Relaxed structures from a DFT study of an O vacancy near the interface of amorphous HfO2 on amorphous In2O3

They can include metastable forms and reference structures, such as a clean host or a free molecule. Learned potentials proposed many of the starting structures, and made any amorphous part.

A reaction's end (HHf40In52O157, charge +1), relaxed in r2SCAN:
250
Lattice="11 0 0 0 11 0 0 0 26.2338" pbc="T T T"
O 10.874 9.481 0.014
Hf 7.691 8.137 0.215
Hf 5.522 5.534 0.338
O 9.496 7.128 0.259
O 5.815 9.472 0.256
O 10.962 4.568 0.417
O 1.046 0.842 0.547
O 3.825 6.489 0.509
In 9.814 0.22 0.637
O 7.721 0.846 0.737
In 1.75 5.711 0.688
O 2.699 3.688 0.967
O 2.774 9.718 1.094
In 5.717 0.352 1.389
In 0.744 2.895 1.387
In 4.272 8.318 1.433
O 3.772 1.292 1.587
O 6.444 7.186 1.621
O 8.65 9.319 1.669
O 9.886 1.976 1.884
In 10.709 8.349 1.919
In 7.923 2.883 2.042
O 5.543 4.631 2.097
O 1.522 7.324 2.113
In 2.112 0.167 2.454
O 6.096 2.034 2.624
In 4.179 3.08 2.701
O 1.028 4.811 2.87
O 8.256 4.775 2.939
O 0.179 10.217 3.069
O 5.614 10.184 3.223
O 1.363 1.98 3.265
In 7.474 9.204 3.346
In 6.503 5.939 3.445
O 4.236 7.527 3.405
In 10.139 5.341 3.597
In 2.349 6.474 3.822
O 10.04 7.463 3.751
In 10.273 1.438 3.913
O 8.236 2.042 4.094
O 3.495 4.522 4.175
O 7.167 7.579 4.487
O 2.667 10.578 4.493
In 6.333 0.971 4.569
O 4.348 2.007 4.646
In 1.57 3.624 4.648
O 10.431 3.44 4.727
In 4.224 9.063 4.867
O 7.898 10.467 4.929
In 0.784 9.61 5.045
O 2.233 8.072 5.312
O 6.421 5.004 5.405
In 8.302 3.58 5.556
O 1.278 5.6 5.568
In 8.96 7.522 5.65
O 10.701 0.486 5.692
O 9.229 5.491 5.661
In 4.793 3.721 5.818
In 3.197 0.88 6.134
O 6.685 2.385 6.237
O 5.087 10.687 6.162
O 1.825 2.562 6.423
O 10.359 8.905 6.471
O 4.62 7.91 6.645
In 8.983 10.557 6.669
In 10.767 4.958 7.011
In 2.633 6.742 7.012
In 6.027 6.335 7.147
O 4.185 5.198 7.241
O 7.584 7.889 7.18
O 9.637 3.119 7.417
In 0.33 1.594 7.531
O 4.204 2.336 7.468
O 1.878 10.897 7.602
In 5.996 1.367 7.894
In 5.722 9.328 7.882
O 1.575 5.03 8.136
O 7.399 10.761 8.081
O 10.085 6.471 8.297
O 10.119 0.116 8.396
In 2.971 3.616 8.55
O 7.292 5.14 8.592
O 1.698 7.706 8.589
In 0.378 9.285 8.575
O 4.708 10.945 9.02
In 8.273 7.173 9.084
O 5.955 7.638 9.111
In 8.706 3.497 9.342
O 1.509 2.166 9.359
In 2.665 0.346 9.599
O 6.632 2.374 9.62
In 0.702 6.074 9.711
O 9.569 8.863 9.688
O 10.459 4.365 9.98
In 8.628 10.808 9.996
O 4.052 4.183 10.191
In 6.044 4.478 10.18
O 1.348 9.989 10.44
O 9.338 1.811 10.632
In 5.586 0.808 10.882
O 6.685 10 10.855
In 0.364 2.883 11.088
O 7.934 7.306 11.185
O 3.58 7.428 11.249
In 5.687 8 11.165
O 3.605 1.122 11.342
O 7.843 4.264 11.305
O 1.679 4.727 11.542
O 0.472 7.152 11.454
O 5.743 5.894 11.735
In 9.702 8.276 11.805
In 2.008 8.606 11.849
In 3.663 5.417 11.958
O 9.053 10.296 12.057
In 8.293 2.586 12.429
O 6.741 1.191 12.518
O 0.975 1.598 12.75
In 7.679 5.868 12.74
O 10.247 3.685 12.879
In 3.057 2.239 13.032
In 0.242 5.517 12.954
O 4.467 3.705 13.123
O 5.847 8.664 13.192
In 7.21 10.25 13.213
O 0.221 9.054 13.289
In 10.502 10.997 13.339
O 9.515 6.796 13.41
O 3.135 9.077 13.544
O 9.287 1.573 14.02
O 7.224 3.488 14.18
O 1.622 3.954 14.238
O 3.981 6.093 14.168
O 3.674 1.02 14.598
Hf 0.146 2.678 14.599
O 6.716 6.021 14.58
Hf 4.541 8.103 14.707
O 8.749 9.305 14.662
Hf 5.422 4.315 14.801
O 0.787 6.432 14.777
In 2.259 10.446 14.799
Hf 10.436 8.032 15.117
O 6.911 0.352 15.156
O 0.529 0.578 15.156
Hf 2.46 5.524 15.526
Hf 7.96 2.196 15.609
O 9.704 3.648 15.653
O 1.195 8.859 15.707
O 6.191 8.431 15.843
O 3.608 3.858 15.945
O 3.86 9.762 16.08
Hf 4.937 0.62 16.194
O 5.922 2.602 16.261
O 9.225 6.528 16.266
O 3.365 7.206 16.335
Hf 7.147 6.829 16.45
Hf 8.084 10.06 16.48
O 9.164 0.814 16.594
O 0.917 2.503 16.625
O 5.711 5.343 16.718
O 10.033 9.313 16.886
Hf 9.416 4.747 17.286
Hf 2.272 8.547 17.349
Hf 0.114 0.804 17.389
O 1.867 5.135 17.444
O 8.077 3.219 17.475
O 6.251 10.701 17.483
O 3.653 1.15 17.62
Hf 2.607 3.147 17.65
O 7.826 8.354 17.775
O 1.504 10.426 17.905
Hf 6.282 3.962 17.99
O 0.689 7.487 18.15
O 7.668 5.598 18.25
O 4.462 3.347 18.567
O 10.668 4.471 18.777
Hf 9.909 8.613 18.806
O 8.483 10.362 18.812
O 10.109 1.56 19.04
O 1.539 1.714 18.979
Hf 6.562 9.63 19.112
O 3.154 8.966 19.205
O 5.799 7.784 19.345
Hf 2.926 0.132 19.365
Hf 1.217 5.858 19.384
O 2.221 3.961 19.656
O 9.059 7.175 19.9
O 4.958 10.689 19.896
Hf 0.26 2.94 20.138
O 6.162 4.425 20.082
Hf 7.137 6.382 20.202
O 10.496 9.883 20.256
Hf 8.957 0.577 20.408
Hf 4.167 3.56 20.501
Hf 4.006 7.672 20.545
O 7.209 1.764 20.589
O 0.509 7.407 20.667
O 3.671 1.651 20.783
O 7.184 10.201 21.047
O 0.308 4.903 21.188
H 3.09 5.595 21.208
O 1.93 10.725 21.208
O 9.595 2.476 21.329
O 8.434 5.114 21.287
Hf 5.651 0.708 21.539
O 5.458 6.625 21.504
Hf 0.836 9.085 21.741
Hf 7.463 3.458 21.817
Hf 9.887 6.517 21.84
O 3.209 4.799 21.906
O 1.094 2.466 21.993
O 7.787 7.577 21.974
O 5.379 2.818 22.143
O 2.79 8.015 22.078
O 9.321 0.103 22.363
O 10.003 8.507 22.642
O 4.254 10.897 22.727
Hf 2.482 1.045 22.803
Hf 8.042 9.536 22.881
Hf 1.262 4.412 23.069
O 6.464 4.756 23.189
O 0.614 6.422 23.233
Hf 10.217 1.753 23.282
Hf 6.514 6.776 23.383
O 6.779 0.282 23.498
O 8.204 2.721 23.492
Hf 4.464 4.393 23.649
O 3.004 2.848 23.73
O 6.163 8.801 23.654
O 0.818 0.57 23.805
O 1.146 9.002 23.84
O 9.16 6.273 23.884
O 10.719 3.637 24.025
O 4.582 6.419 23.994
Hf 2.618 7.291 24.067
O 2.523 5.203 24.457
Hf 5.033 10.285 24.539
Hf 10.459 7.852 24.696
O 3.137 0.46 24.846
O 8.575 8.999 24.803
O 3.508 8.924 24.922
O 9.361 1.079 25.011
Hf 7.441 1.75 25.107
In 9.365 4.784 25.364
O 6.895 6.528 25.424
O 4.984 3.89 25.511
Hf 1.765 10.125 25.544
O 5.486 1.126 25.567
O 1.246 7.304 25.624
In 3.548 2.249 25.872
O 7.849 3.555 26.169

A reaction's end (HHf40In52O157, charge +1), relaxed in r2SCAN:
250
Lattice="11 0 0 0 11 0 0 0 26.2338" pbc="T T T"
O 10.866 9.489 0.008
Hf 7.693 8.138 0.217
Hf 5.563 5.488 0.342
O 9.503 7.146 0.266
O 5.815 9.465 0.255
O 10.979 4.572 0.406
O 3.872 6.453 0.524
In 9.821 0.233 0.629
O 1.054 0.832 0.556
In 1.789 5.7 0.599
O 7.722 0.862 0.734
O 2.708 3.679 0.994
O 2.78 9.683 1.106
In 5.72 0.341 1.39
In 0.751 2.909 1.411
In 4.297 8.291 1.421
O 3.772 1.272 1.596
O 6.479 7.175 1.633
O 8.65 9.334 1.667
O 9.89 1.985 1.888
In 10.71 8.331 1.905
In 7.918 2.875 2.043
O 5.572 4.605 2.114
O 1.507 7.265 2.082
In 2.112 0.154 2.452
O 6.096 2.015 2.633
In 4.182 3.068 2.702
O 1.009 4.765 2.889
O 8.252 4.745 2.994
O 0.189 10.191 3.061
O 5.615 10.168 3.227
O 1.359 1.958 3.284
In 7.481 9.191 3.342
O 4.245 7.503 3.396
In 6.497 5.938 3.455
In 10.143 5.338 3.605
O 10.037 7.462 3.749
In 2.352 6.447 3.793
In 10.275 1.435 3.917
O 8.239 2.018 4.094
O 3.496 4.511 4.175
O 7.158 7.578 4.497
O 2.669 10.564 4.498
In 6.334 0.956 4.571
O 4.347 1.998 4.651
In 1.572 3.608 4.656
O 10.428 3.427 4.769
In 4.225 9.049 4.85
O 7.895 10.448 4.936
In 0.782 9.588 5.03
O 2.233 8.052 5.284
O 6.413 5.004 5.416
In 8.293 3.582 5.531
O 1.28 5.592 5.564
In 8.956 7.524 5.649
O 10.709 0.474 5.692
O 9.22 5.493 5.66
In 4.792 3.713 5.818
In 3.198 0.868 6.134
O 6.688 2.382 6.232
O 5.089 10.679 6.164
O 1.835 2.559 6.438
O 10.363 8.898 6.472
O 4.612 7.904 6.635
In 8.988 10.554 6.666
In 10.762 4.947 6.99
In 2.624 6.735 6.993
In 6.019 6.334 7.145
O 4.175 5.191 7.242
O 7.579 7.891 7.179
O 9.643 3.118 7.44
In 0.326 1.595 7.527
O 4.209 2.328 7.472
O 1.881 10.897 7.613
In 6.004 1.366 7.894
In 5.72 9.329 7.864
O 1.558 5.02 8.136
O 7.403 10.76 8.083
O 10.07 6.45 8.291
O 10.121 0.116 8.396
In 2.965 3.613 8.532
O 7.288 5.143 8.598
O 1.69 7.702 8.573
In 0.385 9.294 8.567
O 4.713 10.945 9.027
In 8.268 7.176 9.078
O 5.948 7.647 9.102
O 1.504 2.169 9.364
In 8.714 3.514 9.35
In 2.669 0.353 9.602
O 6.638 2.372 9.623
In 0.687 6.082 9.696
O 9.573 8.861 9.681
O 10.439 4.395 10.049
In 8.633 10.813 9.989
O 4.048 4.163 10.183
In 6.041 4.467 10.173
O 1.346 9.995 10.44
O 9.343 1.818 10.636
In 5.589 0.814 10.882
O 6.692 10.007 10.865
In 0.367 2.876 11.09
In 5.676 8.014 11.148
O 7.926 7.318 11.18
O 3.573 7.444 11.229
O 3.607 1.129 11.35
O 7.826 4.262 11.326
O 0.471 7.16 11.448
O 1.676 4.731 11.545
O 5.731 5.906 11.707
In 9.699 8.281 11.795
In 2.008 8.616 11.845
In 3.659 5.421 11.916
O 9.065 10.301 12.05
In 8.298 2.581 12.434
O 6.739 1.194 12.525
In 7.65 5.887 12.731
O 0.97 1.586 12.757
O 10.246 3.676 12.896
In 0.205 5.521 12.917
In 3.061 2.243 13.039
O 4.477 3.717 13.135
O 5.842 8.666 13.183
In 7.216 10.247 13.198
O 0.22 9.044 13.303
In 10.505 10.989 13.347
O 9.499 6.8 13.4
O 3.13 9.097 13.542
O 9.293 1.564 14.031
O 3.924 6.135 14.094
O 7.24 3.463 14.2
O 1.645 3.921 14.199
O 3.668 1.018 14.609
Hf 0.145 2.673 14.595
O 6.673 6.005 14.572
Hf 4.537 8.129 14.701
O 8.751 9.312 14.652
Hf 5.452 4.265 14.817
O 0.75 6.373 14.795
In 2.251 10.435 14.83
Hf 10.427 8.025 15.117
O 6.908 0.348 15.156
O 0.531 0.579 15.176
Hf 2.494 5.506 15.377
Hf 7.975 2.18 15.632
O 9.704 3.635 15.663
O 1.2 8.82 15.72
O 6.207 8.438 15.823
O 3.598 3.856 15.928
O 3.879 9.759 16.074
Hf 4.959 0.606 16.177
O 9.19 6.516 16.245
O 5.924 2.593 16.271
O 3.363 7.192 16.305
Hf 7.129 6.824 16.454
Hf 8.075 10.04 16.482
O 9.172 0.792 16.601
O 0.935 2.537 16.619
O 5.708 5.325 16.723
O 10.016 9.274 16.876
Hf 9.396 4.75 17.283
Hf 0.129 0.813 17.391
Hf 2.258 8.507 17.386
O 8.077 3.208 17.494
O 2.113 5.245 17.503
O 6.25 10.695 17.48
O 3.67 1.181 17.614
Hf 2.659 3.037 17.664
H 2.949 5.668 17.816
O 7.805 8.345 17.782
O 1.521 10.419 17.883
Hf 6.285 3.963 18.025
O 0.656 7.471 18.18
O 7.66 5.6 18.258
O 4.437 3.444 18.579
O 10.755 4.505 18.673
Hf 9.879 8.619 18.815
O 8.474 10.36 18.811
O 10.112 1.574 19.028
O 1.54 1.694 18.962
Hf 6.545 9.64 19.128
O 3.183 9 19.207
O 5.776 7.798 19.35
Hf 2.933 0.128 19.398
Hf 1.177 5.909 19.507
O 2.178 3.961 19.642
O 9.045 7.186 19.914
O 4.964 10.749 19.876
Hf 0.266 2.953 20.124
O 6.167 4.433 20.098
Hf 7.122 6.388 20.216
O 10.495 9.894 20.246
Hf 8.947 0.596 20.408
Hf 3.956 7.593 20.486
O 7.21 1.785 20.592
Hf 4.112 3.659 20.557
O 0.482 7.423 20.711
O 3.66 1.695 20.785
O 7.173 10.22 21.046
O 0.257 4.908 21.18
O 1.934 10.738 21.198
O 9.6 2.485 21.318
O 8.425 5.123 21.293
Hf 5.629 0.755 21.534
O 5.427 6.597 21.473
Hf 7.444 3.477 21.832
Hf 0.824 9.119 21.755
Hf 9.857 6.529 21.876
O 1.104 2.476 21.969
O 3.187 4.728 21.982
O 7.762 7.573 21.986
O 2.754 8.017 22.017
O 5.37 2.829 22.162
O 9.309 0.115 22.354
O 9.982 8.521 22.652
O 4.25 10.919 22.723
Hf 2.479 1.065 22.816
Hf 8.025 9.552 22.885
Hf 1.31 4.434 23.041
O 6.445 4.775 23.194
O 0.623 6.431 23.224
Hf 10.222 1.771 23.273
Hf 6.449 6.795 23.377
O 6.778 0.305 23.504
O 8.209 2.753 23.503
Hf 4.428 4.391 23.634
O 6.144 8.825 23.633
O 0.806 0.573 23.776
O 2.978 2.82 23.816
O 1.143 9.019 23.822
O 9.186 6.272 23.904
O 10.745 3.635 24.003
O 4.537 6.431 23.958
Hf 2.603 7.297 24.014
O 2.49 5.216 24.515
Hf 5.017 10.294 24.534
Hf 10.453 7.867 24.703
O 8.563 9.009 24.803
O 3.127 0.429 24.858
O 3.51 8.907 24.9
O 9.359 1.099 25.007
Hf 7.432 1.757 25.103
In 9.392 4.739 25.334
O 6.867 6.555 25.407
O 4.972 3.881 25.518
O 5.479 1.12 25.575
O 1.265 7.359 25.613
Hf 1.777 10.085 25.563
In 3.536 2.235 25.885
O 7.834 3.58 26.176

A reaction's end (HHf40In52O157, charge +1), relaxed in r2SCAN:
250
Lattice="11 0 0 0 11 0 0 0 26.2338" pbc="T T T"
O 10.867 9.471 0.011
O 9.495 7.104 0.238
Hf 7.687 8.117 0.203
O 5.809 9.439 0.265
O 10.993 4.57 0.413
Hf 5.609 5.466 0.366
O 3.903 6.423 0.503
In 9.82 0.214 0.648
O 1.051 0.826 0.56
In 1.805 5.694 0.603
O 7.721 0.852 0.747
O 2.713 3.672 0.991
O 2.774 9.686 1.095
In 5.72 0.322 1.402
In 0.753 2.903 1.416
In 4.261 8.271 1.402
O 3.775 1.263 1.602
O 6.519 7.119 1.617
O 8.657 9.308 1.652
O 9.892 1.976 1.892
In 10.727 8.315 1.903
In 7.919 2.867 2.065
O 5.58 4.584 2.137
O 1.543 7.269 2.074
In 2.112 0.147 2.454
O 6.098 1.998 2.64
In 4.183 3.054 2.715
O 1.024 4.771 2.892
O 8.266 4.739 2.998
O 0.192 10.179 3.059
O 5.633 10.156 3.235
O 1.367 1.956 3.283
In 7.503 9.184 3.341
O 4.26 7.496 3.379
In 6.512 5.925 3.467
In 10.155 5.329 3.621
O 10.049 7.453 3.744
In 2.362 6.436 3.798
In 10.28 1.427 3.921
O 8.243 2.009 4.102
O 3.501 4.505 4.185
O 7.174 7.573 4.496
O 2.679 10.553 4.492
In 6.34 0.942 4.577
O 4.35 1.99 4.655
In 1.574 3.605 4.665
O 10.432 3.418 4.755
In 4.241 9.038 4.845
O 7.915 10.44 4.932
In 0.795 9.58 5.034
O 2.248 8.041 5.281
O 6.425 4.994 5.422
In 8.305 3.571 5.543
O 1.274 5.586 5.571
O 10.719 0.463 5.691
O 9.234 5.484 5.675
In 8.966 7.514 5.656
In 4.801 3.703 5.825
In 3.204 0.857 6.132
O 6.69 2.374 6.232
O 5.101 10.671 6.159
O 1.838 2.549 6.439
O 10.373 8.887 6.471
O 4.625 7.894 6.632
In 8.998 10.544 6.667
In 10.766 4.944 7.025
In 2.632 6.726 6.999
O 4.184 5.182 7.245
In 6.027 6.322 7.152
O 7.586 7.883 7.186
O 9.638 3.101 7.42
In 0.333 1.582 7.529
O 4.211 2.316 7.474
O 1.885 10.88 7.599
In 6.006 1.349 7.886
In 5.733 9.31 7.868
O 1.577 5.024 8.142
O 7.411 10.749 8.08
O 10.094 6.478 8.298
O 10.129 0.101 8.396
In 2.972 3.603 8.539
O 7.293 5.134 8.593
O 1.713 7.699 8.587
In 0.381 9.268 8.572
O 4.718 10.924 9.012
In 8.277 7.163 9.086
O 5.951 7.625 9.112
In 8.7 3.483 9.332
O 1.513 2.155 9.362
In 2.67 0.33 9.583
O 6.637 2.364 9.613
In 0.707 6.074 9.715
O 9.574 8.854 9.695
O 10.453 4.365 9.959
In 8.636 10.798 9.99
O 4.048 4.164 10.191
In 6.039 4.471 10.174
O 1.343 9.988 10.44
O 9.343 1.802 10.631
In 5.598 0.788 10.862
O 6.698 9.986 10.856
In 0.362 2.897 11.075
O 7.932 7.3 11.187
In 5.692 7.99 11.164
O 3.616 1.085 11.329
O 7.841 4.259 11.292
O 3.582 7.431 11.261
O 1.668 4.737 11.533
O 0.474 7.159 11.46
O 5.74 5.882 11.739
In 9.7 8.275 11.811
In 2.007 8.611 11.847
In 3.654 5.415 11.941
O 9.05 10.296 12.059
In 8.284 2.582 12.412
O 6.729 1.19 12.513
O 0.986 1.623 12.744
In 7.691 5.856 12.735
O 10.237 3.696 12.864
In 3.076 2.211 12.993
In 0.243 5.528 12.968
O 4.439 3.709 13.114
O 5.83 8.674 13.189
In 7.205 10.25 13.21
In 10.508 0.024 13.308
O 0.211 9.073 13.303
O 9.515 6.802 13.414
O 3.118 9.091 13.548
O 9.277 1.586 14.01
O 7.208 3.512 14.157
O 1.575 4.019 14.249
O 3.982 6.097 14.173
O 3.665 1.026 14.589
Hf 0.136 2.698 14.586
O 6.721 6.044 14.569
Hf 4.522 8.11 14.696
O 8.718 9.304 14.678
Hf 5.409 4.349 14.774
O 0.79 6.489 14.78
In 2.239 10.465 14.794
O 6.895 0.38 15.149
O 0.508 0.595 15.138
Hf 10.436 8.07 15.13
Hf 2.437 5.559 15.53
Hf 7.945 2.223 15.591
O 9.69 3.665 15.641
O 1.185 8.905 15.735
O 6.15 8.447 15.846
O 3.59 3.861 15.921
O 3.832 9.792 16.098
Hf 4.931 0.634 16.183
O 5.9 2.63 16.249
O 9.221 6.557 16.268
O 3.337 7.237 16.326
Hf 7.135 6.859 16.434
Hf 8.067 10.097 16.48
O 9.144 0.855 16.592
O 0.921 2.503 16.601
O 5.683 5.371 16.688
O 10.028 9.397 16.894
Hf 9.389 4.765 17.27
Hf 0.094 0.823 17.379
O 1.847 5.119 17.441
Hf 2.302 8.609 17.364
O 8.048 3.243 17.456
O 6.231 10.715 17.472
O 3.665 1.214 17.612
Hf 2.625 3.164 17.593
O 7.823 8.385 17.756
O 1.508 10.493 17.935
Hf 6.244 3.983 17.957
O 0.642 7.558 18.098
O 7.631 5.62 18.223
O 4.404 3.463 18.606
O 10.646 4.478 18.751
Hf 9.864 8.659 18.798
O 8.447 10.391 18.816
O 1.564 1.837 18.992
O 10.115 1.562 19.052
Hf 6.527 9.653 19.116
O 3.192 9.054 19.21
Hf 1.119 5.991 19.318
O 5.783 7.802 19.327
Hf 2.937 0.213 19.389
O 2.163 4.096 19.788
O 9.033 7.198 19.883
O 4.974 10.773 19.88
O 6.244 4.373 20.073
Hf 0.206 2.976 20.151
Hf 7.13 6.384 20.185
O 10.466 9.916 20.254
Hf 8.949 0.581 20.421
Hf 3.938 7.613 20.455
O 7.219 1.767 20.612
Hf 4.325 3.596 20.593
O 0.46 7.46 20.633
H 2.334 4.469 20.705
O 3.689 1.707 20.812
O 7.176 10.2 21.054
O 0.257 4.938 21.196
O 1.912 10.775 21.197
O 9.574 2.496 21.348
O 8.434 5.133 21.285
O 5.409 6.556 21.415
Hf 5.666 0.709 21.565
Hf 0.824 9.128 21.726
Hf 7.502 3.461 21.838
Hf 9.872 6.533 21.843
O 3.203 4.633 21.935
O 1.088 2.496 21.992
O 7.749 7.572 21.969
O 2.745 8.031 21.995
O 5.44 2.788 22.185
O 9.309 0.118 22.378
O 9.986 8.521 22.633
O 4.245 10.91 22.733
Hf 2.479 1.07 22.822
Hf 8.032 9.535 22.889
Hf 1.265 4.436 23.068
O 6.428 4.77 23.171
O 0.641 6.458 23.203
Hf 10.216 1.765 23.307
Hf 6.425 6.788 23.337
O 6.782 0.29 23.518
O 8.214 2.753 23.535
O 6.144 8.817 23.635
Hf 4.414 4.397 23.66
O 0.812 0.59 23.808
O 2.989 2.817 23.829
O 1.14 9.033 23.809
O 9.213 6.268 23.883
O 4.508 6.442 23.891
O 10.729 3.647 24.033
Hf 2.591 7.312 23.993
O 2.497 5.219 24.487
Hf 5.016 10.284 24.543
Hf 10.457 7.862 24.684
O 8.575 9.001 24.8
O 3.133 0.427 24.862
O 3.503 8.904 24.902
O 9.358 1.097 25.033
Hf 7.43 1.76 25.127
In 9.379 4.791 25.381
O 6.857 6.548 25.37
O 4.986 3.878 25.516
O 5.483 1.109 25.587
O 1.263 7.343 25.602
Hf 1.767 10.096 25.555
In 3.545 2.225 25.895
O 7.819 3.598 26.2

A reaction's end (HHf40In52O157, charge +1), relaxed in r2SCAN:
250
Lattice="11 0 0 0 11 0 0 0 26.2338" pbc="T T T"
O 10.865 9.472 0.008
Hf 7.728 8.107 0.228
Hf 5.595 5.465 0.346
O 9.526 7.128 0.264
O 5.827 9.445 0.26
O 0.014 4.546 0.386
O 3.9 6.428 0.515
In 9.828 0.227 0.638
O 1.045 0.808 0.581
In 1.813 5.684 0.583
O 7.726 0.864 0.736
O 2.731 3.669 0.992
O 2.786 9.66 1.119
In 5.732 0.326 1.4
In 0.767 2.897 1.423
In 4.305 8.268 1.418
O 3.783 1.258 1.596
O 6.504 7.142 1.621
O 8.659 9.327 1.667
O 9.895 1.982 1.896
In 10.729 8.316 1.91
In 7.924 2.871 2.059
O 5.587 4.584 2.117
O 1.526 7.242 2.067
In 2.121 0.141 2.46
O 6.103 2 2.64
In 4.189 3.053 2.71
O 1.012 4.748 2.885
O 8.264 4.745 2.988
O 0.2 10.171 3.063
O 5.625 10.154 3.231
O 1.37 1.947 3.29
In 7.497 9.189 3.35
O 4.263 7.487 3.393
In 6.506 5.926 3.46
In 10.152 5.328 3.618
In 2.36 6.433 3.789
O 10.048 7.452 3.75
In 10.279 1.433 3.924
O 8.241 2.016 4.105
O 3.501 4.504 4.175
O 7.173 7.57 4.493
O 2.677 10.556 4.502
In 6.336 0.949 4.583
O 4.35 1.992 4.656
In 1.576 3.602 4.662
O 10.433 3.419 4.771
In 4.233 9.04 4.847
O 7.901 10.447 4.94
In 0.789 9.581 5.038
O 2.24 8.04 5.273
O 6.418 4.997 5.418
In 8.298 3.572 5.551
O 1.274 5.586 5.559
O 10.711 0.465 5.693
O 9.224 5.484 5.666
In 8.963 7.514 5.659
In 4.795 3.708 5.824
In 3.2 0.861 6.141
O 6.686 2.376 6.242
O 5.091 10.675 6.165
O 1.834 2.551 6.438
O 10.365 8.893 6.474
O 4.613 7.903 6.635
In 8.988 10.547 6.673
In 10.762 4.942 7.005
In 2.623 6.731 6.99
In 6.017 6.333 7.149
O 4.176 5.191 7.239
O 7.577 7.887 7.181
O 9.631 3.111 7.433
In 0.326 1.59 7.53
O 4.206 2.329 7.475
O 1.878 10.891 7.611
In 5.998 1.367 7.906
In 5.713 9.328 7.873
O 1.565 5.021 8.132
O 7.398 10.759 8.085
O 10.073 6.46 8.289
O 10.117 0.115 8.397
In 2.966 3.612 8.544
O 7.281 5.142 8.598
O 1.693 7.7 8.57
In 0.381 9.287 8.571
O 4.703 10.947 9.028
In 8.266 7.171 9.081
O 5.94 7.644 9.107
In 8.699 3.51 9.347
O 1.501 2.167 9.362
In 2.66 0.351 9.607
O 6.622 2.376 9.635
In 0.695 6.077 9.699
O 9.561 8.865 9.675
O 10.445 4.38 10.001
In 8.62 10.816 9.988
O 4.04 4.188 10.188
In 6.031 4.482 10.184
O 1.34 9.99 10.435
O 9.325 1.822 10.634
In 5.571 0.819 10.894
O 6.67 10.012 10.867
In 0.354 2.884 11.085
O 7.918 7.317 11.179
In 5.67 8.012 11.156
O 7.827 4.276 11.315
O 3.565 7.442 11.251
O 3.59 1.132 11.358
O 0.46 7.155 11.443
O 1.671 4.73 11.541
O 5.727 5.909 11.73
In 9.689 8.287 11.786
In 1.991 8.614 11.853
In 3.65 5.429 11.952
O 9.039 10.31 12.042
In 8.275 2.595 12.429
O 6.718 1.201 12.541
O 0.959 1.604 12.746
In 7.652 5.888 12.745
O 10.233 3.693 12.883
In 0.222 5.527 12.934
In 3.04 2.267 13.04
O 4.465 3.72 13.119
O 5.838 8.666 13.19
In 7.197 10.256 13.203
In 10.477 0.006 13.337
O 0.193 9.06 13.261
O 9.493 6.809 13.4
O 3.129 9.109 13.536
O 9.26 1.582 14.019
O 7.212 3.509 14.189
O 1.621 3.952 14.221
O 3.957 6.11 14.155
O 3.657 1.061 14.628
Hf 0.129 2.694 14.588
O 6.68 6.048 14.586
O 8.73 9.338 14.636
Hf 4.527 8.12 14.698
Hf 5.406 4.327 14.805
O 0.757 6.426 14.773
In 2.246 10.486 14.784
O 0.506 0.606 15.143
Hf 10.405 8.032 15.091
O 6.877 0.356 15.191
Hf 2.444 5.528 15.506
Hf 7.938 2.213 15.614
O 1.163 8.884 15.641
O 9.689 3.649 15.66
O 3.598 3.869 15.935
O 6.176 8.46 15.85
O 3.841 9.781 16.069
Hf 4.929 0.624 16.207
O 9.173 6.526 16.247
O 5.905 2.612 16.273
O 3.338 7.221 16.314
Hf 7.107 6.842 16.468
Hf 8.082 10.067 16.467
O 9.146 0.821 16.583
O 0.92 2.532 16.62
O 5.69 5.349 16.723
O 10.007 9.278 16.845
Hf 9.387 4.764 17.281
Hf 2.215 8.56 17.286
Hf 0.088 0.858 17.372
O 1.869 5.143 17.431
O 8.059 3.229 17.478
O 6.216 10.72 17.569
O 3.688 1.146 17.677
Hf 2.615 3.174 17.657
O 7.837 8.371 17.76
O 1.456 10.474 17.83
Hf 6.265 3.982 18.005
O 0.657 7.47 18.092
O 7.649 5.605 18.266
O 4.436 3.435 18.57
O 10.661 4.52 18.763
Hf 9.931 8.611 18.793
O 8.537 10.369 18.782
O 10.096 1.603 19.033
O 1.54 1.731 18.992
O 2.979 9.018 19.133
Hf 6.643 9.579 19.093
O 5.824 7.74 19.223
Hf 2.872 0.13 19.348
Hf 1.206 5.846 19.359
O 2.216 3.996 19.648
H 3.146 6.546 19.672
O 9.013 7.234 19.907
Hf 0.258 2.955 20.145
O 6.134 4.438 20.124
Hf 7.116 6.382 20.241
O 10.524 9.897 20.236
O 4.88 10.187 20.19
Hf 8.979 0.573 20.409
Hf 4.144 8.067 20.539
O 7.199 1.733 20.588
Hf 4.17 3.546 20.553
O 0.494 7.406 20.613
O 3.845 1.559 20.653
O 7.267 10.188 21.02
O 0.301 4.901 21.166
O 8.461 5.09 21.244
O 1.927 10.758 21.219
O 9.605 2.465 21.341
O 5.448 6.817 21.469
Hf 5.679 0.641 21.586
Hf 0.848 9.085 21.714
Hf 7.458 3.451 21.807
Hf 9.897 6.505 21.829
O 1.154 2.458 21.956
O 3.249 4.659 21.952
O 7.814 7.529 22.023
O 2.797 8.089 22.009
O 5.394 2.763 22.19
O 9.346 0.098 22.368
O 10.019 8.5 22.625
O 4.237 10.93 22.779
Hf 2.459 1.032 22.864
Hf 8.078 9.526 22.876
Hf 1.351 4.426 23.001
O 6.435 4.814 23.08
O 0.706 6.455 23.154
Hf 10.22 1.767 23.296
Hf 6.437 6.82 23.385
O 6.785 0.308 23.465
O 8.209 2.781 23.515
Hf 4.45 4.371 23.612
O 6.148 8.851 23.592
O 0.803 0.596 23.845
O 3.005 2.796 23.818
O 1.158 9.032 23.809
O 9.286 6.243 23.895
O 4.538 6.423 23.935
O 10.782 3.635 23.973
Hf 2.613 7.289 23.984
O 2.513 5.203 24.487
Hf 5.018 10.275 24.566
Hf 10.48 7.852 24.682
O 8.573 8.973 24.788
O 3.127 0.412 24.907
O 3.522 8.889 24.908
O 9.346 1.101 25.015
Hf 7.429 1.777 25.114
In 9.427 4.716 25.323
O 6.889 6.538 25.391
O 5.025 3.862 25.496
O 5.496 1.102 25.575
O 1.283 7.343 25.592
Hf 1.778 10.062 25.581
In 3.563 2.233 25.886
O 7.852 3.584 26.183
